Relaxed crystal structures

SnV4O12 (C2), relaxed in HSE06:
{"group": "C2", "cell": {"a": 10.202, "b": 9.002, "c": 5.883, "beta": 110.03}, "sites": [["Sn", "2a", 0, -0.0015, 0], ["V", "4c", 0.1978, 0.3305, 0.9803], ["V", "4c", 0.2083, 0.5062, 0.4974], ["O", "4c", 0.1177, 0.0008, 0.3529], ["O", "4c", 0.13, 0.8353, 0.9476], ["O", "4c", 0.1355, 0.4239, 0.7065], ["O", "4c", 0.1341, 0.1571, 0.9471], ["O", "4c", 0.1533, 0.4213, 0.2012], ["O", "4c", 0.1633, 0.673, 0.4647]]}

Mg6SnO8 (Fm-3m), relaxed in HSE06:
{"group": "Fm-3m", "cell": {"a": 8.534}, "sites": [["Sn", "4a", 0, 0, 0], ["Mg", "24d", 0, 0.25, 0.25], ["O", "8c", 0.25, 0.25, 0.25], ["O", "24e", 0.2384, 0, 0]]}

Mn6SnO8 (Fm-3m), relaxed in HSE06:
{"group": "Fm-3m", "cell": {"a": 8.904}, "sites": [["Sn", "4a", 0, 0, 0], ["Mn", "24d", 0, 0.25, 0.25], ["O", "8c", 0.25, 0.25, 0.25], ["O", "24e", 0.2309, 0, 0]]}

Mn6SnO8 (Fm-3m), relaxed in r2SCAN:
{"group": "Fm-3m", "cell": {"a": 8.879}, "sites": [["Sn", "4a", 0, 0, 0], ["Mn", "24d", 0, 0.25, 0.25], ["O", "8c", 0.25, 0.25, 0.25], ["O", "24e", 0.2324, 0, 0]]}

Cd6SnO8 (Fm-3m), relaxed in HSE06:
{"group": "Fm-3m", "cell": {"a": 9.37}, "sites": [["Sn", "4a", 0, 0, 0], ["Cd", "24d", 0, 0.25, 0.25], ["O", "8c", 0.25, 0.25, 0.25], ["O", "24e", 0.2215, 0, 0]]}

Ca3Mn3SnO8 (R-3m), relaxed in HSE06:
{"group": "R-3m", "cell": {"a": 6.46, "c": 16.214}, "sites": [["Sn", "3a", 0, 0, 0], ["Mn", "9e", 0.5, 0, 0], ["Ca", "9d", 0.5, 0, 0.5], ["O", "6c", 0, 0, 0.254], ["O", "18h", 0.1535, 0.8465, 0.0718]]}

Ca5MgSnO8 (Immm), relaxed in HSE06:
{"group": "Immm", "cell": {"a": 6.538, "b": 6.727, "c": 9.381}, "sites": [["Sn", "2a", 0, 0, 0], ["Mg", "2b", 0, 0.5, 0.5], ["Ca", "2d", 0.5, 0, 0.5], ["Ca", "8k", 0.25, 0.25, 0.25], ["O", "4j", 0.5, 0, 0.2441], ["O", "4i", 0, 0, 0.2212], ["O", "8n", 0.2317, 0.215, 0]]}

Ca6SnO8 (Cmmm), relaxed in HSE06:
{"group": "Cmmm", "cell": {"a": 6.734, "b": 9.586, "c": 6.594}, "sites": [["Sn", "2a", 0, 0, 0], ["Ca", "8m", 0.25, 0.25, 0.2431], ["Ca", "2d", 0, 0, 0.5], ["Ca", "2c", 0.5, 0, 0.5], ["O", "4i", 0, 0.2123, 0], ["O", "8o", 0.2211, 0, 0.2401], ["O", "4j", 0, 0.26, 0.5]]}

Ca6SnO8 (P63/mmc), relaxed in HSE06:
{"group": "P6_3/mmc", "cell": {"a": 6.689, "c": 11.178}, "sites": [["Sn", "2a", 0, 0, 0], ["Ca", "6g", 0.5, 0, 0], ["Ca", "6h", 0.8346, 0.6692, 0.25], ["O", "12k", 0.146, 0.292, 0.1097], ["O", "4f", "2/3", "1/3", 0.121]]}
